Relaxed surfaces of LaFe2Ge2 (I4/mmm)

Miller indices refer to the conventional cell with roughly a = 4.1 Å, c = 11.0 Å. A slab's termination, or an adsorbate's site, needn't be the most stable one. Unless it was free, the lattice is the bulk crystal's, which may come from another functional.

A (001) slab (8 Fe, 8 Ge and 4 La atoms, net moment 18.2 μB), relaxed in RPBE:
20
Lattice="5.8339 0 0 0 5.8339 0 0 0 26.6505" pbc="T T F"
La 0 0 8.157
Ge 2.917 0 9.191
Ge 0 2.917 9.191
Fe 1.425 1.425 10.588
Fe 4.409 1.425 10.588
Fe 1.425 4.409 10.588
Fe 4.409 4.409 10.588
Ge 2.917 2.917 11.883
Ge 0 0 12.032
La 2.917 0 13.325
La 0 2.917 13.325
Ge 2.917 2.917 14.619
Ge 0 0 14.768
Fe 1.492 1.492 16.062
Fe 4.342 1.492 16.062
Fe 1.492 4.342 16.062
Fe 4.342 4.342 16.062
Ge 2.917 0 17.459
Ge 0 2.917 17.459
La 2.917 2.917 18.493

A (001) slab with C added as an adsorbate (1 C, 8 Fe, 8 Ge and 4 La atoms, net moment 10.9 μB), relaxed in RPBE with the first 13 atoms held:
21
Lattice="5.8339 0 0 0 5.8339 0 0 0 26.6505" pbc="T T F"
La 0 0 6.907
Ge 2.917 0 7.941
Ge 0 2.917 7.941
Fe 1.425 1.425 9.338
Fe 4.409 1.425 9.338
Fe 1.425 4.409 9.338
Fe 4.409 4.409 9.338
Ge 2.917 2.917 10.633
Ge 0 0 10.782
La 2.917 0 12.075
La 0 2.917 12.075
Ge 2.917 2.917 13.369
Ge 0 0 13.518
Fe 4.511 1.654 14.7
Fe 4.511 4.18 14.7
Fe 1.476 1.523 14.852
Fe 1.476 4.311 14.852
C 1.365 0 15.702
Ge 3.422 0 16.13
Ge 0.055 2.917 16.28
La 2.957 2.917 17.089

A (001) slab (8 Fe, 8 Ge and 4 La atoms, net moment 17.9 μB), relaxed in RPBE with the first 13 atoms held:
20
Lattice="5.8339 0 0 0 5.8339 0 0 0 26.6505" pbc="T T F"
La 0 0 6.907
Ge 2.917 0 7.941
Ge 0 2.917 7.941
Fe 1.425 1.425 9.338
Fe 4.409 1.425 9.338
Fe 1.425 4.409 9.338
Fe 4.409 4.409 9.338
Ge 2.917 2.917 10.633
Ge 0 0 10.782
La 2.917 0 12.075
La 0 2.917 12.075
Ge 2.917 2.917 13.369
Ge 0 0 13.518
Fe 1.349 1.616 14.803
Fe 4.49 1.621 14.804
Fe 1.349 4.218 14.803
Fe 4.49 4.213 14.804
Ge 2.92 0 15.879
Ge 0.009 2.917 16.453
La 2.926 2.917 17.186

A (001) slab with O added as an adsorbate (8 Fe, 8 Ge, 4 La and 1 O atoms, net moment 17.5 μB), relaxed in RPBE with the first 13 atoms held:
21
Lattice="5.8339 0 0 0 5.8339 0 0 0 26.6505" pbc="T T F"
La 0 0 6.907
Ge 2.917 0 7.941
Ge 0 2.917 7.941
Fe 1.425 1.425 9.338
Fe 4.409 1.425 9.338
Fe 1.425 4.409 9.338
Fe 4.409 4.409 9.338
Ge 2.917 2.917 10.633
Ge 0 0 10.782
La 2.917 0 12.075
La 0 2.917 12.075
Ge 2.917 2.917 13.369
Ge 0 0 13.518
Fe 4.211 1.342 14.817
Fe 1.59 1.383 14.781
Fe 1.59 4.451 14.781
Fe 4.211 4.492 14.817
Ge 5.783 2.917 15.941
Ge 2.877 0 16.412
La 2.561 2.917 17.552
O 0.451 2.917 17.806
